Relaxed structures: P-3m1 Pr2O3(0001) on F-43m BP(110)

7 cells of Pr2O3(0001) on 6 of BP(110), with [1-100] along [1-10]; the film is strained by +0.0% and −4.8% in the plane and +3.3% along its normal. The learned potential PET-MAD placed the film on the substrate, for up to three pairs of terminations. DFT then relaxed up to 6 Å on each side of the interface, with the rest of the substrate held and the rest of the film rigid, and the same atoms of each slab alone.

The interface (84 B, 63 O, 84 P and 42 Pr atoms), relaxed in r2SCAN+rVV10:
273
Lattice="-6.4021 0 0 -3.201 -13.5809 0 0 0 53.76" pbc="T T F"
P -6.402 -12.493 6.797
P -3.201 -12.493 6.797
P -6.402 -7.967 6.797
P -3.201 -7.967 6.797
P -6.402 -3.44 6.797
P -3.201 -3.44 6.797
B -8.002 -11.551 7.268
B -4.801 -11.551 7.268
B -8.002 -7.024 7.268
B -4.801 -7.024 7.268
B -4.801 -2.498 7.268
B -1.599 -2.498 7.268
B -6.402 -13.577 8.516
B -3.201 -13.577 8.516
P -8.002 -10.154 8.538
P -4.801 -10.154 8.538
B -6.402 -9.05 8.516
B -3.201 -9.05 8.516
P -4.801 -5.627 8.538
P -1.6 -5.627 8.538
B -6.402 -4.523 8.516
B -3.201 -4.523 8.516
P -4.801 -1.1 8.538
P -1.6 -1.1 8.538
P -6.401 -12.453 10.136
P -3.2 -12.453 10.136
B -8.002 -11.319 10.149
B -4.801 -11.319 10.149
P -6.401 -7.926 10.136
P -3.2 -7.926 10.136
B -8.002 -6.792 10.149
B -4.801 -6.792 10.149
P -6.401 -3.399 10.136
P -3.2 -3.399 10.136
B -4.801 -2.265 10.149
B -1.6 -2.265 10.149
P -8.003 -10.186 11.742
P -4.802 -10.186 11.742
B -6.402 -9.054 11.742
B -3.201 -9.054 11.742
P -4.802 -5.659 11.742
P -1.601 -5.659 11.742
B -6.402 -4.527 11.742
B -3.201 -4.527 11.742
P -4.802 -1.132 11.742
P -1.601 -1.132 11.742
B -3.201 0 11.742
B 0 0 11.742
P -6.402 -12.449 13.343
P -3.201 -12.449 13.343
B -8.003 -11.317 13.343
B -4.802 -11.317 13.343
P -6.402 -7.922 13.343
P -3.201 -7.922 13.343
B -4.802 -6.79 13.343
B -1.601 -6.79 13.343
P -6.402 -3.395 13.343
P -3.201 -3.395 13.343
B -4.802 -2.264 13.343
B -1.601 -2.264 13.343
P -8.003 -10.186 14.943
P -4.802 -10.186 14.943
B -6.402 -9.054 14.943
B -3.201 -9.054 14.943
P -4.802 -5.659 14.943
P -1.601 -5.659 14.943
B -6.402 -4.527 14.943
B -3.201 -4.527 14.943
P -4.802 -1.132 14.943
P -1.601 -1.132 14.943
B -3.201 0 14.943
B 0 0 14.943
P -6.402 -12.449 16.544
P -3.201 -12.449 16.544
B -8.003 -11.317 16.544
B -4.802 -11.317 16.544
P -6.402 -7.922 16.544
P -3.201 -7.922 16.544
B -4.802 -6.79 16.544
B -1.601 -6.79 16.544
P -6.402 -3.395 16.544
P -3.201 -3.395 16.544
B -4.802 -2.264 16.544
B -1.601 -2.264 16.544
P -8.003 -10.186 18.144
P -4.802 -10.186 18.144
B -6.402 -9.054 18.144
B -3.201 -9.054 18.144
P -4.802 -5.659 18.144
P -1.601 -5.659 18.144
B -6.402 -4.527 18.144
B -3.201 -4.527 18.144
P -4.802 -1.132 18.144
P -1.601 -1.132 18.144
B -3.201 0 18.144
B 0 0 18.144
P -6.402 -12.449 19.745
P -3.201 -12.449 19.745
B -8.003 -11.317 19.745
B -4.802 -11.317 19.745
P -6.402 -7.922 19.745
P -3.201 -7.922 19.745
B -4.802 -6.79 19.745
B -1.601 -6.79 19.745
P -6.402 -3.395 19.745
P -3.201 -3.395 19.745
B -4.802 -2.264 19.745
B -1.601 -2.264 19.745
P -8.003 -10.186 21.346
P -4.802 -10.186 21.346
B -6.402 -9.054 21.346
B -3.201 -9.054 21.346
P -4.802 -5.659 21.346
P -1.601 -5.659 21.346
B -6.402 -4.527 21.346
B -3.201 -4.527 21.346
P -4.802 -1.132 21.346
P -1.601 -1.132 21.346
B -3.201 0 21.346
B 0 0 21.346
P -3.201 -7.925 22.941
B -7.996 -6.802 22.933
B -4.806 -6.799 22.941
P -6.401 -3.386 22.945
P -3.2 -3.38 22.93
B -4.803 -2.252 22.945
B -1.597 -2.252 22.941
P -6.403 -12.445 22.951
P -3.201 -12.449 22.977
B -8.001 -11.313 22.957
B -4.802 -11.316 22.958
P -6.399 -7.938 22.965
B -3.204 -9.077 24.528
P -4.809 -5.651 24.526
P -1.59 -5.659 24.511
B -3.199 -4.551 24.487
B -6.404 -4.524 24.534
B -6.402 -13.579 24.551
B -3.201 -13.571 24.61
P -8 -10.193 24.576
P -4.799 -10.203 24.58
B -6.395 -9.061 24.595
P -4.808 -1.124 24.557
P -1.598 -1.126 24.552
P -3.199 -7.857 26.092
B -7.988 -6.796 26.08
B -4.8 -6.771 26.112
P -3.212 -3.396 26.078
B -4.806 -2.309 26.104
B -1.608 -2.307 26.102
P -6.404 -12.405 26.184
B -8.018 -11.319 26.189
B -4.771 -11.325 26.204
P -6.389 -7.903 26.209
P -6.412 -3.421 26.157
P -3.188 -12.472 26.282
B -3.2 -9.23 27.366
B -3.242 -4.755 27.382
B -3.227 -0.253 27.414
P -1.664 -5.722 27.72
P -1.638 -1.218 27.745
P -8.016 -10.142 27.797
P -4.817 -5.703 27.825
B -6.428 -4.511 27.812
P -4.781 -1.29 27.8
P -4.776 -10.161 27.851
B -6.384 -8.937 27.904
B -6.384 -0.124 27.905
O -6.418 -3.863 29.077
O -6.36 -8.242 29.214
O -3.143 -13.3 29.308
O -6.403 -11.872 29.845
Pr -4.107 -7.732 30.208
Pr -0.914 -2.078 30.442
Pr -7.268 -6.123 30.472
Pr -4.27 -11.704 30.551
Pr -4.195 -0.135 30.579
Pr -7.389 -9.962 30.666
Pr -4.519 -3.962 30.696
O -3.246 -9.702 30.892
O -3.053 -5.637 30.863
O -3.056 -2.291 31.022
O -6.912 -4.115 31.561
O -5.345 -6.675 31.8
O -8.213 -7.776 32.007
O -5.539 -1.645 31.978
O -5.274 -13.517 32.093
O -8.457 -12.017 32.059
O -5.604 -9.996 32.222
Pr -3.139 -6.151 33.361
O -4.124 -4.036 33.406
Pr -3.29 -9.845 33.496
Pr -3.209 -1.89 33.467
Pr -6.42 -7.959 33.636
Pr -0.046 -0.073 33.632
Pr -6.459 -11.755 33.692
Pr -6.397 -3.953 33.728
O -4.195 -7.907 34.315
O -7.439 -5.913 34.289
O -1.103 -2.063 34.322
O -4.253 -11.713 34.361
O -7.563 -9.843 34.35
O -4.269 -0.156 34.394
O -6.48 -11.767 36.118
O -3.279 -9.827 36.118
O -6.48 -7.886 36.118
O -3.279 -5.946 36.118
O -6.48 -4.006 36.118
O -3.279 -2.066 36.118
O -0.078 -0.126 36.118
Pr -4.288 -11.766 36.81
Pr -7.489 -9.826 36.81
Pr -4.288 -7.886 36.81
Pr -7.489 -5.946 36.81
Pr -4.288 -4.005 36.81
Pr -1.087 -2.065 36.81
Pr -4.288 -0.125 36.81
O -8.587 -11.769 38.358
O -5.386 -9.829 38.358
O -2.185 -7.889 38.358
O -5.386 -5.949 38.358
O -2.185 -4.009 38.358
O -5.386 -2.069 38.358
O -2.185 -0.129 38.358
Pr -6.485 -11.765 39.907
Pr -3.284 -9.825 39.907
Pr -6.485 -7.885 39.907
Pr -3.284 -5.945 39.907
Pr -6.485 -4.005 39.907
Pr -3.284 -2.064 39.907
Pr -0.083 -0.124 39.907
O -4.295 -11.766 40.599
O -7.496 -9.826 40.599
O -4.295 -7.886 40.599
O -7.496 -5.946 40.599
O -4.295 -4.006 40.599
O -1.094 -2.066 40.599
O -4.295 -0.126 40.599
O -6.504 -11.766 42.385
O -3.303 -9.826 42.385
O -6.504 -7.886 42.385
O -3.303 -5.946 42.385
O -6.504 -4.006 42.385
O -3.303 -2.066 42.385
O -0.102 -0.126 42.385
Pr -4.317 -11.767 43.112
Pr -7.518 -9.827 43.112
Pr -4.317 -7.887 43.112
Pr -7.518 -5.947 43.112
Pr -4.317 -4.007 43.112
Pr -1.116 -2.066 43.112
Pr -4.317 -0.126 43.112
O -8.635 -11.763 44.674
O -5.434 -9.823 44.674
O -2.233 -7.883 44.674
O -5.434 -5.943 44.674
O -2.233 -4.003 44.674
O -5.434 -2.062 44.674
O -2.233 -0.122 44.674
Pr -6.587 -11.766 46.269
Pr -3.386 -9.826 46.269
Pr -6.587 -7.885 46.269
Pr -3.386 -5.945 46.269
Pr -6.587 -4.005 46.269
Pr -3.386 -2.065 46.269
Pr -0.185 -0.125 46.269
O -4.402 -11.766 46.98
O -7.604 -9.826 46.98
O -4.403 -7.886 46.98
O -7.604 -5.946 46.98
O -4.403 -4.006 46.98
O -1.202 -2.066 46.98
O -4.403 -0.126 46.98

The strained slab of P-3m1 Pr2O3(0001) alone (63 O and 42 Pr atoms), relaxed in r2SCAN+rVV10:
105
Lattice="-6.4021 0 0 -3.201 -13.5809 0 0 0 30.72" pbc="T T F"
O -6.271 -11.715 6.848
O -3.069 -5.895 6.849
O -6.271 -3.955 6.848
O -3.07 -9.775 6.851
O -6.271 -7.835 6.85
O -3.07 -2.014 6.851
O -6.271 -0.075 6.852
Pr -4.083 -11.715 7.554
Pr -7.283 -9.775 7.553
Pr -4.082 -7.834 7.554
Pr -7.284 -5.894 7.554
Pr -4.083 -3.955 7.554
Pr -0.881 -2.015 7.554
Pr -4.082 -0.073 7.554
O -8.436 -11.715 9.12
O -5.236 -9.776 9.12
O -2.034 -7.834 9.12
O -5.234 -5.894 9.119
O -2.034 -3.954 9.119
O -5.237 -2.017 9.121
O -2.035 -0.072 9.12
Pr -6.359 -11.715 10.661
Pr -3.159 -9.775 10.661
Pr -6.359 -7.835 10.661
Pr -3.158 -5.895 10.661
Pr -6.359 -3.954 10.661
Pr -3.159 -2.015 10.661
Pr -6.36 -0.074 10.661
O -4.171 -11.715 11.363
O -7.372 -9.775 11.363
O -4.171 -7.835 11.363
O -7.372 -5.895 11.363
O -4.171 -3.955 11.363
O -0.971 -2.014 11.363
O -4.172 -0.075 11.363
O -6.387 -11.716 13.123
O -3.186 -9.775 13.123
O -6.387 -7.835 13.123
O -3.186 -5.895 13.123
O -6.387 -3.955 13.123
O -3.186 -2.015 13.123
O -6.387 -0.075 13.123
Pr -4.195 -11.715 13.815
Pr -7.396 -9.775 13.815
Pr -4.195 -7.834 13.815
Pr -7.396 -5.894 13.815
Pr -4.195 -3.954 13.815
Pr -0.994 -2.014 13.815
Pr -4.195 -0.074 13.815
O -8.494 -11.718 15.363
O -5.293 -9.778 15.363
O -2.092 -7.838 15.363
O -5.293 -5.898 15.363
O -2.092 -3.958 15.363
O -5.293 -2.018 15.363
O -2.092 -0.077 15.363
Pr -6.392 -11.714 16.912
Pr -3.191 -9.774 16.912
Pr -6.392 -7.834 16.912
Pr -3.191 -5.893 16.912
Pr -6.392 -3.953 16.912
Pr -3.191 -2.013 16.912
Pr -6.392 -0.073 16.912
O -4.202 -11.715 17.603
O -7.403 -9.775 17.603
O -4.202 -7.835 17.603
O -7.403 -5.895 17.603
O -4.202 -3.955 17.603
O -1.001 -2.014 17.603
O -4.202 -0.074 17.603
O -6.411 -11.715 19.39
O -3.21 -9.775 19.39
O -6.411 -7.835 19.39
O -3.21 -5.895 19.39
O -6.411 -3.954 19.39
O -3.21 -2.014 19.39
O -6.411 -0.074 19.39
Pr -4.224 -11.716 20.117
Pr -7.426 -9.776 20.117
Pr -4.224 -7.835 20.117
Pr -7.426 -5.895 20.117
Pr -4.224 -3.955 20.117
Pr -1.023 -2.015 20.117
Pr -4.224 -0.075 20.117
O -8.542 -11.712 21.679
O -5.341 -9.772 21.679
O -2.14 -7.832 21.679
O -5.341 -5.891 21.679
O -2.14 -3.951 21.679
O -5.341 -2.011 21.679
O -2.14 -0.071 21.679
Pr -6.494 -11.714 23.274
Pr -3.293 -9.774 23.274
Pr -6.494 -7.834 23.274
Pr -3.293 -5.894 23.274
Pr -6.494 -3.954 23.274
Pr -3.293 -2.014 23.274
Pr -0.092 -0.074 23.274
O -4.31 -11.715 23.985
O -7.511 -9.775 23.985
O -4.31 -7.835 23.985
O -7.511 -5.895 23.985
O -4.31 -3.954 23.985
O -1.109 -2.014 23.985
O -4.31 -0.074 23.985
